Relaxed structures from a DFT study of an O vacancy near the interface of orthorhombic Hf0.5Zr0.5O2(100) on amorphous Al2O3

They can include metastable forms and reference structures, such as a clean host or a free molecule. Learned potentials proposed many of the starting structures, and made any amorphous part.

A periodic cell (Al54Hf25O180Zr25, charge -1, net moment 1 μB), relaxed in r2SCAN:
284
Lattice="11.3069 0 0 0.0483 11.343 0 0 0 24.4208" pbc="T T T"
O 7.107 3.968 0.048
O 6.193 1.597 0.084
O 3.614 8.182 0.112
O 7.524 8.688 0.109
O 4.481 10.775 0.092
O 1.381 3.408 0.155
O 4.687 4.483 0.216
O 8.621 6.119 0.157
O 10.078 10.077 0.378
O 8.962 2.174 0.481
O 11.127 6.448 0.509
O 1.81 10.988 0.513
Zr 6.417 11.105 0.946
Zr 1.908 1.651 1.135
Zr 4.14 6.391 1.055
Zr 8.863 4.256 1.151
Zr 11.099 8.317 1.231
Hf 1.076 5.069 1.417
Hf 9.869 0.619 1.544
Hf 5.538 3.047 1.457
Hf 7.548 7.217 1.505
Hf 3.251 9.736 1.462
O 3.785 1.828 1.785
O 8.166 10.948 1.953
O 10.653 4.033 2.056
O 1.548 8.6 2.06
O 5.929 6.166 2.221
O 9.441 7.923 2.415
O 0.411 1.14 2.487
O 2.796 5.643 2.526
O 5.091 10.215 2.463
O 7.309 3.415 2.557
O 6.063 1.221 2.691
O 3.866 8.003 2.727
O 1.631 3.402 2.776
O 8.369 5.675 2.792
O 10.57 10.279 2.852
O 0.372 6.408 3.09
O 7.094 8.542 3.101
O 2.643 10.949 3.107
O 9.389 1.768 3.203
O 4.873 3.941 3.211
Zr 4.35 0.65 3.725
Zr 8.804 9.665 3.715
Zr 11.146 2.899 3.784
Zr 2.115 7.437 3.794
Zr 6.588 5.138 3.872
Hf 7.556 1.854 4.073
Hf 3.071 4.094 4.117
Hf 9.882 6.378 4.08
Hf 5.329 8.663 4.09
Hf 0.802 10.906 4.095
O 3.167 2.03 4.608
O 9.995 4.345 4.645
O 0.94 8.867 4.636
O 7.712 11.126 4.606
O 5.435 6.622 4.69
O 0.141 1.287 5.12
O 2.408 5.834 5.132
O 9.214 8.106 5.091
O 4.685 10.4 5.108
O 6.934 3.542 5.185
O 5.799 1.316 5.356
O 1.309 3.561 5.404
O 8.092 5.845 5.383
O 3.554 8.137 5.375
O 10.365 10.38 5.423
O 8.837 2.031 5.816
O 4.346 4.302 5.834
O 11.126 6.571 5.806
O 6.624 8.857 5.798
O 2.085 11.091 5.817
Zr 1.95 1.797 6.414
Zr 8.741 4.096 6.425
Zr 4.228 6.378 6.419
Zr 11.005 8.644 6.412
Zr 6.509 10.919 6.393
Hf 9.976 0.626 6.723
Hf 0.964 5.154 6.736
Hf 7.767 7.436 6.728
Hf 3.257 9.712 6.742
Hf 5.497 2.885 6.75
O 3.789 1.724 7.271
O 10.58 3.991 7.284
O 6.083 6.268 7.252
O 1.538 8.581 7.284
O 8.325 10.819 7.281
O 0.45 1.124 7.724
O 2.737 5.668 7.724
O 7.261 3.425 7.769
O 9.533 7.954 7.766
O 5.05 10.213 7.77
O 6.158 1.161 8.015
O 8.452 5.687 7.998
O 3.903 7.967 7.998
O 10.657 10.218 8.027
O 1.604 3.406 8.052
O 9.39 1.768 8.474
O 4.894 3.985 8.484
O 0.373 6.298 8.453
O 7.173 8.527 8.46
O 2.672 10.823 8.47
Zr 6.629 5.158 9.03
Zr 2.126 7.402 9.023
Zr 4.401 0.595 9.052
Zr 11.097 2.876 9.059
Zr 8.849 9.748 9.1
Hf 0.828 10.84 9.302
Hf 3.095 4.023 9.376
Hf 9.884 6.414 9.366
Hf 5.391 8.598 9.404
Hf 7.602 1.828 9.451
O 5.373 6.543 9.827
O 3.164 1.98 9.901
O 0.93 8.822 9.917
O 7.699 11.16 9.946
O 10.048 4.38 9.974
O 0.192 1.214 10.288
O 2.413 5.748 10.259
O 7.002 3.588 10.376
O 9.287 8.136 10.434
O 4.683 10.327 10.424
O 8.063 5.896 10.561
O 10.317 10.455 10.64
O 5.696 1.381 10.684
O 1.297 3.507 10.729
O 3.529 8.069 10.661
O 6.71 8.854 11.058
O 8.9 2.031 11.163
O 4.33 4.256 11.202
O 11.121 6.62 11.194
O 2.099 10.944 11.172
Zr 1.865 1.583 11.53
Zr 4.129 6.296 11.632
Zr 8.64 4.173 11.671
Zr 11.073 8.777 11.672
Zr 6.412 10.844 11.801
Hf 0.841 5.091 11.908
Hf 7.877 7.428 11.973
Hf 3.431 9.611 12.056
Hf 9.985 0.607 12.207
Hf 5.356 2.753 12.184
O 5.938 6.74 12.388
O 10.484 4.138 12.643
O 3.417 2.009 12.732
O 2.402 5.957 12.764
O 1.503 8.529 12.825
O 8.486 10.696 12.76
O 0.39 1.648 12.951
O 7.104 3.45 12.975
O 8.378 5.73 13.125
O 9.668 8.107 13.145
O 11.161 10.377 13.117
O 6.077 1.054 13.219
O 3.885 7.792 13.417
O 7.364 8.254 13.846
O 9.419 2.001 13.895
Al 10.968 2.995 13.94
O 1.383 3.892 13.918
O 2.928 10.45 13.894
Al 5.65 7.696 13.958
O 4.418 3.811 14.132
Al 2.147 7.204 14.055
Al 8.655 9.51 14.106
Al 2.905 2.904 14.174
Al 1.246 9.92 14.187
Al 7.875 2.692 14.35
O 0.329 6.385 14.474
Al 10.182 7.352 14.737
Al 6.377 0.237 14.769
Al 7.71 5.703 14.753
O 5.954 6.047 14.839
Al 4.248 9.967 15.044
Al 4.482 5.148 15.222
O 1.627 8.437 15.309
O 7.813 10.532 15.318
O 8.08 4.104 15.426
Al 0.978 4.975 15.402
O 2.787 5.843 15.375
O 10.058 9.037 15.421
O 7.013 1.728 15.48
O 2.369 2.105 15.547
O 5.273 8.494 15.52
O 10.81 3.882 15.587
O 0.804 10.974 15.642
O 8.929 6.586 15.745
O 5.037 0.006 15.869
Al 1.687 0.904 16.506
O 3.257 9.947 16.556
Al 11.041 9.956 16.588
Al 9.369 3.973 16.653
O 4.451 4.865 16.972
Al 6.136 8.141 17.028
Al 2.238 8.644 16.968
Al 8.235 10.292 16.997
Al 7.327 1.948 17.163
O 1.181 5.227 17.227
O 9.084 2.311 17.257
O 6.656 6.446 17.447
O 7.876 8.614 17.363
Al 2.937 5.663 17.477
O 9.848 10.891 17.472
Al 4.361 11.017 17.515
O 0.493 1.405 17.741
Al 8.568 6.869 17.673
O 7.332 0.282 17.797
O 3.108 7.381 17.793
O 0.738 9.165 17.825
O 2.806 0.651 17.869
O 6.464 3.196 17.889
Al 5.959 4.834 17.908
O 5.363 9.418 17.945
O 8.987 5.062 17.993
Al 10.136 1.211 18.169
O 10.339 7.14 18.262
Al 0.225 5.842 18.6
O 5.068 0.295 19.03
Al 1.651 1.088 19.175
O 3.112 5.344 19.307
Al 0.049 8.33 19.308
Al 6.897 0.097 19.495
O 1.218 6.989 19.5
Al 4.999 9.217 19.624
O 5.866 4.93 19.673
O 7.987 6.802 19.725
O 10.177 2.082 19.756
O 1.666 2.841 19.751
O 10.849 4.719 19.775
Al 3.061 7.237 19.768
O 3.221 9.202 19.847
O 4.992 7.476 19.878
Al 9.039 5.128 19.959
O 0.53 11.189 19.979
O 8.735 0.143 20.101
O 9.835 8.898 20.139
Al 3.043 3.88 20.247
O 4.441 2.837 20.334
O 8.122 3.687 20.32
Al 6.31 6.454 20.338
O 6.79 1.628 20.383
Al 0.063 3.178 20.402
O 6.409 10.005 20.375
O 2.761 0.549 20.52
Al 4.442 1.084 20.459
Al 6.271 3.374 20.479
Al 8.585 1.953 20.642
Al 2.053 10.243 20.749
Al 10.244 10.592 20.664
O 0.829 8.937 20.974
Al 8.909 7.694 21.144
O 9.321 5.986 21.569
O 3.041 7.17 21.809
O 2.506 4.295 21.938
O 4.998 0.301 21.979
O 7.747 8.704 22.043
O 0.199 2.748 22.114
O 6.418 6.254 22.077
Al 6.319 10.303 22.119
O 6.223 3.522 22.287
O 8.731 2.062 22.406
O 0.467 6.351 22.44
Al 0.275 8.111 22.412
O 2.78 10.097 22.42
O 10.308 10.565 22.416
Al 2.126 5.901 22.646
O 5.296 8.896 22.565
Al 3.592 8.554 22.806
Al 1.776 2.978 22.909
O 9.871 7.985 22.901
Al 3.632 0.141 23.112
Al 6.592 7.78 23.113
Al 10.058 5.998 23.294
O 2.722 1.603 23.381
Al 7.288 2.495 23.398
Al 10.174 2.466 23.421
Al 6.044 4.982 23.405
Al 8.848 9.583 23.409
O 7.438 10.876 23.388
O 10.03 4.221 23.771
O 0.819 8.933 23.834
Al 0.251 10.677 23.823
O 11.138 1.099 24.233
O 5.915 6.686 24.331
O 2.414 5.838 24.375

A periodic cell (Al54Hf25O180Zr25, charge +2), relaxed in r2SCAN:
284
Lattice="11.3069 0 0 0.0483 11.343 0 0 0 24.4208" pbc="T T T"
O 6.21 1.572 0.108
O 1.374 3.413 0.149
O 7.094 3.958 0.087
O 8.608 6.133 0.143
O 3.619 8.182 0.108
O 7.481 8.718 0.123
O 4.477 10.769 0.099
O 4.678 4.47 0.224
O 8.931 2.174 0.446
O 10.065 10.097 0.368
O 11.115 6.447 0.511
O 1.796 10.994 0.53
Zr 6.416 11.063 0.922
Zr 4.128 6.379 1.039
Zr 1.893 1.656 1.128
Zr 8.858 4.272 1.127
Zr 11.078 8.329 1.201
Hf 1.062 5.065 1.4
Hf 3.228 9.728 1.448
Hf 9.852 0.626 1.528
Hf 5.53 3.025 1.453
Hf 7.524 7.221 1.488
O 3.77 1.809 1.811
O 8.155 10.947 1.968
O 10.636 4.017 2.057
O 1.522 8.589 2.054
O 5.905 6.182 2.23
O 9.423 7.925 2.408
O 0.387 1.139 2.49
O 2.776 5.636 2.52
O 5.064 10.203 2.474
O 7.292 3.406 2.579
O 6.045 1.206 2.715
O 3.838 7.991 2.722
O 1.616 3.387 2.772
O 8.351 5.671 2.777
O 10.559 10.273 2.832
O 0.349 6.383 3.1
O 7.073 8.537 3.108
O 2.62 10.93 3.122
O 9.362 1.754 3.208
O 4.856 3.934 3.217
Zr 4.321 0.64 3.703
Zr 8.782 9.67 3.679
Zr 11.117 2.895 3.763
Zr 6.57 5.123 3.843
Zr 2.082 7.424 3.765
Hf 9.851 6.377 4.05
Hf 7.526 1.846 4.068
Hf 3.048 4.084 4.095
Hf 5.295 8.653 4.061
Hf 0.774 10.904 4.068
O 3.144 2.017 4.628
O 0.899 8.863 4.629
O 7.676 11.11 4.628
O 9.966 4.341 4.658
O 5.412 6.61 4.7
O 0.114 1.278 5.129
O 2.381 5.819 5.125
O 9.176 8.1 5.085
O 4.652 10.389 5.123
O 6.897 3.536 5.21
O 5.774 1.303 5.401
O 1.269 3.551 5.393
O 8.056 5.84 5.372
O 3.512 8.127 5.358
O 10.307 10.383 5.4
O 8.808 2.031 5.829
O 11.088 6.571 5.803
O 6.576 8.85 5.814
O 2.043 11.08 5.833
O 4.303 4.276 5.854
Zr 1.923 1.788 6.379
Zr 8.704 4.088 6.394
Zr 4.197 6.36 6.379
Zr 10.962 8.641 6.352
Zr 6.474 10.896 6.369
Hf 9.95 0.625 6.691
Hf 0.916 5.143 6.689
Hf 7.721 7.422 6.69
Hf 3.23 9.698 6.698
Hf 5.465 2.877 6.757
O 3.752 1.702 7.306
O 10.54 3.979 7.301
O 6.051 6.26 7.262
O 1.497 8.587 7.265
O 8.275 10.847 7.309
O 0.414 1.114 7.743
O 2.682 5.655 7.71
O 7.24 3.403 7.81
O 9.479 7.959 7.762
O 5.01 10.202 7.811
O 1.578 3.376 8.036
O 8.414 5.672 7.987
O 3.869 7.948 7.96
O 10.619 10.201 7.985
O 6.088 1.171 8.132
O 0.317 6.285 8.438
O 9.359 1.755 8.5
O 4.868 4.014 8.492
O 7.128 8.531 8.471
O 2.649 10.807 8.493
Zr 2.05 7.413 8.939
Zr 4.323 0.572 9.045
Zr 11.063 2.872 9.03
Zr 6.594 5.163 9.011
Zr 8.832 9.729 9.022
Hf 3.04 4.066 9.302
Hf 9.819 6.42 9.323
Hf 5.327 8.613 9.343
Hf 0.763 10.861 9.261
Hf 7.578 1.856 9.455
O 5.362 6.591 9.83
O 3.262 2.031 9.948
O 0.862 8.834 9.896
O 10.069 4.386 10.027
O 7.678 11.153 9.988
O 2.365 5.769 10.232
O 0.155 1.226 10.329
O 6.93 3.584 10.43
O 9.187 8.136 10.427
O 8.051 5.843 10.553
O 3.434 8.086 10.554
O 4.67 10.347 10.594
O 10.241 10.469 10.601
O 1.317 3.501 10.698
O 5.814 1.308 10.987
O 11.056 6.662 11.137
O 6.619 8.874 11.073
O 1.995 10.953 11.098
O 8.914 2.049 11.163
O 4.312 4.341 11.174
Zr 1.89 1.618 11.494
Zr 4.098 6.377 11.584
Zr 10.96 8.778 11.602
Zr 8.679 4.133 11.674
Zr 6.584 10.789 11.716
Hf 0.818 5.166 11.767
Hf 7.804 7.362 11.968
Hf 3.178 9.556 11.951
Hf 5.301 2.938 12.111
Hf 10.072 0.674 12.182
O 5.906 6.669 12.398
O 3.5 1.982 12.688
O 10.611 4.159 12.688
O 1.45 8.525 12.726
O 2.367 5.92 12.751
O 8.399 10.808 12.807
O 0.478 1.663 12.951
O 7.11 3.192 12.972
O 8.307 5.65 13.124
O 9.593 8.048 13.132
O 11.058 10.347 13.076
O 3.915 7.906 13.251
O 5.482 11.062 13.575
O 7.231 8.427 13.671
O 2.783 10.536 13.682
O 9.536 1.998 13.87
Al 11.062 3.006 14.015
Al 5.616 7.651 14.035
Al 2.163 7.179 14.054
Al 8.697 9.464 14.082
Al 1.153 9.902 14.148
O 4.464 3.698 14.189
Al 3.019 2.691 14.256
O 1.526 3.635 14.337
Al 7.994 2.633 14.358
O 0.362 6.371 14.489
Al 10.176 7.281 14.737
Al 7.691 5.616 14.792
O 5.948 5.961 14.802
Al 3.884 11.108 14.928
Al 6.505 11.309 15.012
Al 4.472 5.101 15.233
O 1.711 8.48 15.221
O 2.854 1.307 15.283
O 7.107 1.552 15.327
O 2.841 5.902 15.308
O 8.099 4.026 15.426
O 10.121 8.966 15.37
O 7.898 10.351 15.406
Al 1.011 4.986 15.473
O 5.327 8.433 15.547
O 10.788 3.94 15.625
O 0.713 10.948 15.57
O 8.87 6.586 15.708
O 5.135 0.141 16.099
O 3.103 10.285 16.441
Al 1.823 0.584 16.573
Al 11.044 9.893 16.572
Al 9.365 3.931 16.701
Al 2.363 8.733 16.859
O 4.412 4.831 16.979
Al 7.345 1.868 17.072
Al 6.077 8.107 17.059
Al 8.274 10.198 17.119
O 9.109 2.229 17.211
O 1.255 5.254 17.249
O 6.64 6.395 17.439
Al 2.985 5.736 17.539
O 7.833 8.562 17.473
O 9.885 10.816 17.501
Al 4.397 11.024 17.629
O 0.575 1.316 17.664
O 6.483 3.168 17.681
Al 8.54 6.847 17.724
O 3.17 7.465 17.744
O 7.336 0.231 17.783
O 0.83 9.174 17.764
Al 5.959 4.781 17.884
O 5.254 9.409 17.95
O 2.911 0.761 17.984
O 9.001 5.054 17.998
Al 10.204 1.165 18.157
O 10.361 7.165 18.217
Al 0.249 5.88 18.594
O 5.111 0.266 19.126
Al 1.677 1.146 19.206
O 3.168 5.409 19.337
Al 0.092 8.365 19.272
Al 6.943 0.116 19.515
O 1.259 7.028 19.469
O 5.91 4.878 19.646
O 10.239 2.128 19.695
O 1.693 2.903 19.721
O 8.005 6.785 19.714
Al 5.042 9.238 19.667
O 10.875 4.771 19.779
Al 3.088 7.292 19.807
O 5.026 7.485 19.872
O 3.259 9.238 19.889
O 8.804 0.175 20.047
Al 9.065 5.141 19.977
O 0.551 11.213 19.953
O 9.858 8.901 20.12
O 8.158 3.702 20.329
Al 3.085 3.919 20.251
Al 6.318 6.42 20.318
O 6.85 1.652 20.366
O 4.47 2.854 20.363
Al 0.095 3.227 20.394
O 6.497 9.992 20.372
Al 4.442 1.104 20.499
Al 6.311 3.371 20.547
O 2.752 0.601 20.589
Al 8.646 1.976 20.614
Al 10.28 10.594 20.655
Al 2.069 10.278 20.769
O 0.842 8.968 20.96
Al 8.922 7.705 21.133
O 9.327 6.005 21.577
O 3.044 7.194 21.805
O 2.53 4.315 21.938
O 5.024 0.299 21.991
O 0.231 2.769 22.099
O 6.401 6.227 22.064
O 7.758 8.684 22.058
Al 6.341 10.303 22.114
O 6.27 3.491 22.331
O 8.777 2.058 22.384
O 0.472 6.375 22.43
Al 0.283 8.136 22.4
O 2.78 10.116 22.442
O 10.325 10.572 22.405
O 5.302 8.899 22.542
Al 2.129 5.919 22.638
Al 3.597 8.573 22.805
Al 1.807 2.993 22.906
O 9.885 8.002 22.918
Al 3.648 0.156 23.116
Al 6.581 7.763 23.094
Al 10.066 6.018 23.288
O 2.742 1.618 23.41
Al 7.36 2.46 23.448
Al 10.205 2.48 23.397
Al 6.05 4.961 23.413
Al 8.851 9.585 23.401
O 7.458 10.886 23.377
O 10.034 4.233 23.77
O 0.823 8.948 23.834
Al 0.252 10.692 23.816
O 11.141 1.116 24.236
O 5.916 6.672 24.326
O 2.404 5.842 24.37

A periodic cell (Al54Hf25O180Zr25, charge +1, net moment 1 μB), relaxed in r2SCAN:
284
Lattice="11.3069 0 0 0.0483 11.343 0 0 0 24.4208" pbc="T T T"
O 6.201 1.586 0.091
O 7.105 3.965 0.061
O 8.614 6.13 0.147
O 3.613 8.182 0.101
O 7.495 8.716 0.115
O 4.487 10.764 0.089
O 1.39 3.411 0.169
O 4.686 4.48 0.215
O 10.072 10.091 0.365
O 8.953 2.174 0.462
O 11.122 6.457 0.508
O 1.814 10.989 0.51
Zr 6.422 11.086 0.936
Zr 4.137 6.386 1.045
Zr 1.911 1.649 1.137
Zr 8.864 4.264 1.141
Zr 11.094 8.332 1.218
Hf 1.07 5.071 1.412
Hf 9.867 0.623 1.533
Hf 5.54 3.038 1.451
Hf 7.539 7.22 1.494
Hf 3.248 9.729 1.454
O 3.788 1.815 1.797
O 8.17 10.947 1.957
O 10.65 4.025 2.056
O 1.545 8.59 2.054
O 5.927 6.165 2.221
O 9.44 7.921 2.406
O 0.409 1.133 2.487
O 2.795 5.634 2.521
O 5.088 10.206 2.464
O 7.311 3.407 2.559
O 6.066 1.21 2.694
O 3.864 7.994 2.72
O 1.63 3.391 2.778
O 8.369 5.673 2.782
O 10.58 10.266 2.835
O 0.373 6.393 3.096
O 7.096 8.538 3.102
O 2.642 10.937 3.111
O 9.389 1.759 3.201
O 4.875 3.932 3.212
Zr 4.351 0.638 3.712
Zr 8.808 9.659 3.695
Zr 11.145 2.89 3.772
Zr 2.115 7.422 3.777
Zr 6.59 5.126 3.854
Hf 7.554 1.843 4.061
Hf 3.07 4.081 4.104
Hf 9.879 6.37 4.062
Hf 5.326 8.652 4.076
Hf 0.802 10.895 4.08
O 3.169 2.016 4.617
O 9.998 4.337 4.649
O 0.941 8.856 4.633
O 7.712 11.113 4.611
O 5.437 6.611 4.689
O 0.146 1.274 5.122
O 2.41 5.819 5.126
O 9.215 8.094 5.084
O 4.686 10.387 5.114
O 6.936 3.53 5.185
O 5.8 1.301 5.362
O 1.305 3.548 5.401
O 8.091 5.832 5.373
O 3.55 8.124 5.369
O 10.36 10.37 5.408
O 8.844 2.02 5.816
O 4.343 4.284 5.838
O 11.124 6.56 5.809
O 6.621 8.844 5.8
O 2.081 11.073 5.827
Zr 1.951 1.782 6.395
Zr 8.749 4.083 6.4
Zr 4.23 6.36 6.396
Zr 11.011 8.628 6.38
Zr 6.514 10.899 6.373
Hf 9.986 0.614 6.701
Hf 5.5 2.873 6.732
Hf 0.964 5.14 6.713
Hf 7.768 7.419 6.701
Hf 3.259 9.692 6.724
O 6.087 6.255 7.247
O 3.789 1.709 7.287
O 10.585 3.974 7.292
O 1.539 8.565 7.288
O 8.331 10.807 7.285
O 0.456 1.104 7.736
O 2.733 5.647 7.713
O 7.269 3.402 7.763
O 9.533 7.945 7.762
O 5.051 10.193 7.783
O 6.157 1.146 8.026
O 1.615 3.378 8.047
O 8.461 5.668 7.987
O 3.903 7.942 7.986
O 10.67 10.193 8.007
O 9.404 1.753 8.474
O 4.906 3.974 8.488
O 0.376 6.272 8.461
O 7.177 8.506 8.456
O 2.686 10.802 8.493
Zr 4.396 0.583 9.025
Zr 11.101 2.865 9.041
Zr 6.638 5.151 9.007
Zr 2.118 7.376 8.996
Zr 8.878 9.701 9.044
Hf 3.098 4.008 9.34
Hf 0.823 10.823 9.285
Hf 7.611 1.854 9.403
Hf 9.882 6.386 9.354
Hf 5.383 8.58 9.363
O 5.381 6.535 9.824
O 3.209 1.974 9.931
O 0.937 8.809 9.927
O 7.71 11.147 9.925
O 10.052 4.359 9.993
O 2.449 5.719 10.246
O 0.182 1.19 10.311
O 7.034 3.582 10.349
O 9.286 8.112 10.425
O 4.73 10.336 10.47
O 8.067 5.878 10.554
O 3.529 8.055 10.632
O 10.31 10.429 10.619
O 5.761 1.349 10.723
O 1.303 3.491 10.715
O 6.715 8.852 11.035
O 8.897 2.003 11.162
O 4.367 4.205 11.238
O 11.125 6.611 11.205
O 2.097 10.934 11.183
Zr 1.875 1.588 11.508
Zr 4.137 6.268 11.607
Zr 6.564 10.852 11.647
Zr 8.63 4.142 11.659
Zr 11.056 8.754 11.652
Hf 0.834 5.069 11.904
Hf 7.863 7.4 11.955
Hf 3.368 9.561 12.003
Hf 10.044 0.619 12.166
Hf 5.302 2.705 12.223
O 5.941 6.688 12.381
O 10.468 4.123 12.656
O 2.398 5.977 12.732
O 8.47 10.704 12.697
O 3.403 1.956 12.774
O 1.53 8.547 12.804
O 0.419 1.652 12.943
O 7.094 3.284 12.979
O 8.313 5.695 13.129
O 9.609 8.094 13.138
O 11.167 10.361 13.1
O 5.959 0.7 13.239
O 3.921 7.807 13.367
O 7.245 8.39 13.739
O 9.462 1.951 13.917
O 1.379 3.921 13.883
O 3.023 10.39 13.901
Al 10.989 2.987 13.954
Al 2.163 7.193 14.047
Al 5.641 7.608 13.959
Al 8.639 9.523 14.066
Al 2.868 2.899 14.182
O 4.416 3.755 14.158
Al 1.271 9.929 14.172
Al 7.949 2.678 14.375
O 0.328 6.421 14.494
Al 10.16 7.364 14.737
Al 7.716 5.654 14.782
Al 6.344 0.295 14.895
O 5.951 6.014 14.854
Al 4.467 5.107 15.239
Al 4.08 9.879 15.237
O 2.794 5.837 15.33
O 1.723 8.456 15.294
O 7.746 10.532 15.273
O 8.14 4.078 15.441
Al 0.982 4.99 15.402
O 10.043 9.064 15.376
O 6.971 1.788 15.48
O 2.255 2.151 15.547
O 5.238 8.51 15.483
O 10.833 3.873 15.599
O 0.821 10.978 15.617
O 8.885 6.623 15.722
O 5.007 11.282 15.86
Al 1.614 0.948 16.536
Al 11.01 9.994 16.556
Al 9.412 3.93 16.702
O 3.171 9.956 16.721
O 4.422 4.849 16.986
Al 6.1 8.144 17.036
Al 2.173 8.607 17.022
Al 8.194 10.288 16.967
Al 7.326 1.978 17.18
O 1.184 5.256 17.221
O 9.074 2.284 17.318
O 7.839 8.613 17.328
O 6.623 6.448 17.441
O 9.793 10.887 17.413
Al 2.932 5.656 17.527
Al 4.311 11.061 17.576
O 7.257 0.282 17.732
Al 8.544 6.874 17.682
O 0.414 1.355 17.78
O 3.129 7.376 17.784
O 0.67 9.169 17.797
O 2.794 0.758 17.861
O 6.44 3.212 17.883
Al 5.929 4.843 17.93
O 5.349 9.441 17.941
O 8.997 5.07 17.982
Al 10.059 1.133 18.314
O 10.314 7.157 18.255
Al 0.215 5.874 18.59
O 5.053 0.321 19.053
Al 1.62 1.126 19.185
O 3.107 5.366 19.335
Al 11.319 8.351 19.302
Al 6.889 0.132 19.456
O 1.218 7.037 19.46
Al 5.014 9.233 19.633
O 1.676 2.88 19.745
O 5.843 4.935 19.689
O 7.979 6.811 19.711
O 10.212 2.175 19.801
O 10.859 4.778 19.789
Al 3.062 7.26 19.788
O 3.227 9.223 19.846
O 8.844 0.228 19.891
O 5 7.493 19.875
Al 9.045 5.157 19.962
O 0.517 11.2 19.971
O 9.801 8.923 20.131
O 8.109 3.732 20.316
Al 3.061 3.895 20.265
Al 6.305 6.457 20.346
O 6.841 1.636 20.37
O 4.451 2.842 20.353
Al 0.096 3.251 20.433
O 6.449 10.037 20.354
O 2.733 0.567 20.517
Al 4.409 1.095 20.481
Al 6.275 3.38 20.5
Al 8.616 2.023 20.631
Al 2.043 10.256 20.747
Al 10.252 10.601 20.656
O 0.803 8.957 20.963
Al 8.896 7.71 21.149
O 9.309 6.007 21.572
O 3.024 7.19 21.796
O 2.524 4.311 21.949
O 4.99 0.301 21.973
O 7.731 8.712 22.045
O 0.23 2.784 22.133
O 6.41 6.256 22.081
Al 6.317 10.313 22.107
O 6.244 3.509 22.301
O 8.753 2.066 22.393
O 0.46 6.36 22.431
Al 0.268 8.118 22.404
O 2.769 10.111 22.416
O 10.276 10.594 22.402
O 5.285 8.904 22.535
Al 2.121 5.916 22.645
Al 3.583 8.569 22.799
Al 1.804 2.996 22.927
O 9.864 8.006 22.896
Al 3.632 0.143 23.123
Al 6.574 7.788 23.11
Al 10.053 6.01 23.293
O 2.74 1.613 23.392
Al 7.32 2.481 23.419
Al 10.193 2.477 23.412
Al 6.05 4.975 23.407
Al 8.839 9.597 23.404
O 7.439 10.892 23.369
O 10.029 4.232 23.77
O 0.812 8.948 23.82
Al 0.245 10.691 23.811
O 11.146 1.108 24.23
O 5.915 6.69 24.333
O 2.408 5.845 24.373
